Relaxed structures from a DFT study of gaseous ZnEt(SMe); name: ethyl(methanethiolato)zinc

They can include metastable forms and fragments. An ion may have rearranged or come apart. Learned potentials proposed many of the starting structures.

The neutral form of ZnEt(SMe) (3 C, 8 H, 1 S and 1 Zn atoms, singlet), relaxed in ωB97X-D3(BJ):
13
pbc="F F F"
Zn -0.502 0.075 0.691
C 1.299 -2.134 -0.066
C 1.116 -0.981 0.934
H 1.345 -1.772 -1.107
H 2.23 -2.696 0.121
H 0.469 -2.858 -0.015
H 1.981 -0.295 0.885
H 1.111 -1.372 1.967
C -1.753 2.493 -0.771
S -2.309 1.24 0.431
H -0.941 3.114 -0.37
H -1.434 2.039 -1.72
H -2.611 3.147 -0.978

The cation of ZnEt(SMe) (3 C, 8 H, 1 S and 1 Zn atoms, charge +1, doublet), relaxed in ωB97X-D3(BJ):
13
pbc="F F F"
Zn -0.455 -0.004 0.552
C 1.326 -2.257 -0.004
C 1.181 -0.995 0.856
H 1.341 -2.03 -1.081
H 2.274 -2.765 0.234
H 0.516 -2.982 0.178
H 2.009 -0.289 0.683
H 1.19 -1.235 1.933
C -1.838 2.625 -0.742
S -2.415 1.21 0.176
H -1.083 3.164 -0.145
H -1.356 2.281 -1.673
H -2.689 3.278 -0.968

The anion of ZnEt(SMe) (3 C, 8 H, 1 S and 1 Zn atoms, charge -1, doublet), relaxed in ωB97X-D3(BJ):
13
pbc="F F F"
Zn -1.427 -0.763 1.141
C 1.114 -1.448 -0.283
C 0.616 -0.821 1.028
H 0.723 -0.909 -1.164
H 2.219 -1.463 -0.383
H 0.772 -2.494 -0.383
H 0.991 0.219 1.111
H 1.033 -1.373 1.89
C -1.105 1.874 -0.631
S -2.527 0.914 -0.023
H -0.536 2.325 0.196
H -0.413 1.249 -1.217
H -1.461 2.69 -1.283
